Relaxed point defects in SrAl2O4 (P21)

Each is one defect in a periodic cell, named by the atoms that it adds and removes. Nearby atoms may have rearranged, and its site needn't be the most stable one. Unless it was free, the lattice is the bulk crystal's, which may come from another functional.

One interstitial Cl atom (Al24ClO48Sr12, net moment 1 μB), relaxed in r2SCAN with the lattice free:
85
Lattice="0.0003 8.8435 0.0092 4.6696 17.6958 8.4784 10.8377 8.835 -8.4426" pbc="T T T"
O 10.447 14.964 -7.006
Al 9.301 10.23 -6.851
O 10.265 11.692 -6.706
O 10.212 17.711 -6.209
Al 9.557 16.091 -6.004
O 7.432 13.197 -5.743
Al 11.738 20.499 -5.727
O 9.97 15.663 -4.362
Sr 6.759 8.759 -4.346
Sr 11.893 17.558 -4.284
O 6.078 11.275 -4.135
Sr 9.343 13.195 -4.146
O 11.226 20.074 -4.094
O 8.801 17.745 -2.867
O 3.535 8.848 -2.709
Al 9.471 16.113 -2.724
O 13.919 26.5 -2.729
Al 4.307 7.278 -2.649
Al 6.492 11.71 -2.484
Al 11.678 20.517 -2.456
O 8.351 14.789 -2.361
O 3.203 5.964 -2.29
O 8.249 11.698 -2.27
O 3.075 2.84 -2.226
O 5.857 13.331 -2.245
O 13.422 20.482 -2.213
O 11.039 22.14 -2.244
O 13.583 23.6 -2.205
O 11.058 25.005 -1.912
Al 9.09 19.077 -1.778
Al 3.89 10.212 -1.682
Al 14.262 27.856 -1.678
Al 6.782 14.679 -1.572
O 5.75 16.108 -1.629
Al 11.94 23.519 -1.634
O 5.611 10.575 -1.485
O 10.783 19.403 -1.435
Sr 4.198 13.255 -0.24
Cl 8.672 16.554 -0.183
Sr 9.366 22.076 -0.2
Sr 14.472 30.927 -0.211
O 8.448 18.884 -0.092
O 13.743 27.453 -0.052
O 3.421 9.772 -0.042
O 1.868 5.339 0.073
O 7.017 14.134 0.105
O 12.062 23.117 0.074
Sr 1.073 8.803 0.249
Sr 11.485 26.466 0.227
Sr 6.071 17.714 0.295
O 4.794 14.986 1.494
Al 3.602 10.251 1.644
Al 1.323 5.749 1.689
Al 6.503 14.586 1.743
Al 8.79 19.114 1.68
O 4.603 11.691 1.763
O 9.788 20.546 1.764
Al 11.651 23.424 1.753
O 9.902 23.622 1.758
O 2.144 7.22 2.236
O 12.474 24.919 2.227
O 1.991 10.374 2.275
O 4.503 17.733 2.316
O 7.176 19.194 2.319
O 9.705 26.575 2.253
O 12.348 28.032 2.264
O 7.294 16.01 2.431
Al 3.888 16.093 2.504
Al 9.054 24.948 2.549
Al 6.075 20.491 2.748
Al 11.285 29.349 2.713
O 1.632 13.254 2.787
O 6.817 22.065 2.804
O 4.308 15.651 4.151
Sr 6.222 17.57 4.213
O 9.562 24.632 4.212
Sr 3.652 13.17 4.333
Sr 8.85 22.118 4.296
O 5.54 20.09 4.373
Al 3.813 16.076 5.785
Al 6.002 20.536 6.01
O 5.344 22.151 6.243
O 5.301 24.965 6.741
Al 6.277 23.503 6.875
O 5.136 19.384 7.004
